Relaxed structures from a DFT study of the Σ3 (22-1)/(001)[1-10] asymmetric tilt grain boundary in bcc Nb

They can include metastable forms and reference structures, such as a clean host or a free molecule. Learned potentials proposed many of the starting structures, and made any amorphous part.

One form of the boundary (Nb98), relaxed in r2SCAN:
98
Lattice="4.6718 0 0 0 14.0152 0.0126 0 4.1856 27.1744" pbc="T T T"
Nb 2.336 0 0
Nb 0 1.6 0.408
Nb 2.336 8.519 0.683
Nb 2.336 3.191 0.88
Nb 0 10.056 1.313
Nb 0 4.725 1.504
Nb 2.336 11.606 1.814
Nb 2.336 6.258 2.182
Nb 0 13.202 2.229
Nb 2.336 0.796 2.609
Nb 0 7.8 2.89
Nb 0 2.361 3.034
Nb 2.336 9.3 3.542
Nb 2.336 3.941 3.665
Nb 0 10.846 4.094
Nb 0 5.525 4.294
Nb 2.336 12.422 4.475
Nb 0 14.006 4.809
Nb 2.336 6.939 5.112
Nb 2.336 1.588 5.306
Nb 0 3.317 5.628
Nb 0 8.556 5.7
Nb 2.336 10.006 6.43
Nb 2.336 4.393 6.773
Nb 0 11.667 6.802
Nb 0 6.31 7.016
Nb 2.336 13.45 7.095
Nb 0 1.417 7.264
Nb 2.336 6.979 8.338
Nb 0 9.243 8.465
Nb 0 4.293 8.594
Nb 2.336 1.995 8.69
Nb 2.336 11.432 8.833
Nb 0 13.581 8.977
Nb 2.336 4.485 10.129
Nb 0 6.868 10.051
Nb 2.336 9.157 10.188
Nb 0 2.118 10.313
Nb 0 11.402 10.466
Nb 2.336 13.772 10.501
Nb 2.336 6.841 11.722
Nb 0 4.494 11.775
Nb 0 9.113 11.867
Nb 2.336 2.125 11.961
Nb 2.336 11.421 12.1
Nb 0 13.78 12.133
Nb 2.336 4.468 13.403
Nb 0 6.831 13.381
Nb 0 2.105 13.585
Nb 2.336 9.113 13.585
Nb 0 11.395 13.79
Nb 2.336 13.757 13.768
Nb 0 4.446 15.038
Nb 2.336 6.804 15.071
Nb 2.336 16.1 15.21
Nb 0 9.112 15.304
Nb 2.336 11.385 15.448
Nb 0 13.731 15.395
Nb 2.336 4.454 16.67
Nb 0 6.823 16.705
Nb 0 16.107 16.858
Nb 2.336 9.068 16.982
Nb 2.336 13.74 17.041
Nb 0 11.358 17.12
Nb 0 4.644 18.194
Nb 2.336 6.794 18.338
Nb 2.336 16.231 18.481
Nb 0 13.932 18.577
Nb 0 8.983 18.706
Nb 2.336 11.246 18.833
Nb 0 16.808 19.906
Nb 2.336 4.776 20.076
Nb 0 11.915 20.155
Nb 0 6.558 20.369
Nb 2.336 13.833 20.398
Nb 2.336 8.22 20.741
Nb 0 9.67 21.471
Nb 0 14.908 21.543
Nb 2.336 16.637 21.864
Nb 2.336 11.286 22.059
Nb 0 4.219 22.361
Nb 2.336 5.803 22.696
Nb 0 12.701 22.877
Nb 0 7.379 23.077
Nb 2.336 14.284 23.506
Nb 2.336 8.925 23.629
Nb 0 15.864 24.137
Nb 0 10.425 24.281
Nb 2.336 17.429 24.562
Nb 0 5.024 24.942
Nb 2.336 11.967 24.988
Nb 2.336 6.619 25.356
Nb 0 13.5 25.667
Nb 0 8.169 25.858
Nb 2.336 15.034 26.29
Nb 2.336 9.707 26.488
Nb 0 16.625 26.763
Nb 0 11.193 27.174
